Relaxed point defects in Sr3IrPt2Ca3 (P-62m)

Each is one defect in a periodic cell, named by the atoms that it adds and removes. Nearby atoms may have rearranged, and its site needn't be the most stable one. Unless it was free, the lattice is the bulk crystal's, which may come from another functional.

One interstitial H atom (Ca6HIr2Pt4Sr6), relaxed in r2SCAN with the lattice free:
19
Lattice="-3.9612 -6.9031 0 7.9589 -0.021 0 0 0 9.0837" pbc="T T T"
Sr 2.407 -4.187 0.042
Sr -1.66 -2.902 0.042
Ir 0.007 -0.03 0.042
Sr 3.328 -0.022 0.042
Ca 1.022 -1.788 2.199
Pt 0.036 -4.672 2.304
Pt 4.013 -2.376 2.304
Ca -2.958 -5.255 2.351
Ca 6.014 -0.075 2.351
Sr 2.325 -4.045 4.584
Sr -1.575 -2.91 4.584
H 0.923 -1.616 4.584
Ir 0.073 -0.145 4.584
Sr 3.292 -0.1 4.584
Ca -2.958 -5.255 6.817
Ca 6.014 -0.075 6.817
Pt 0.036 -4.672 6.863
Pt 4.013 -2.376 6.863
Ca 1.022 -1.788 6.968
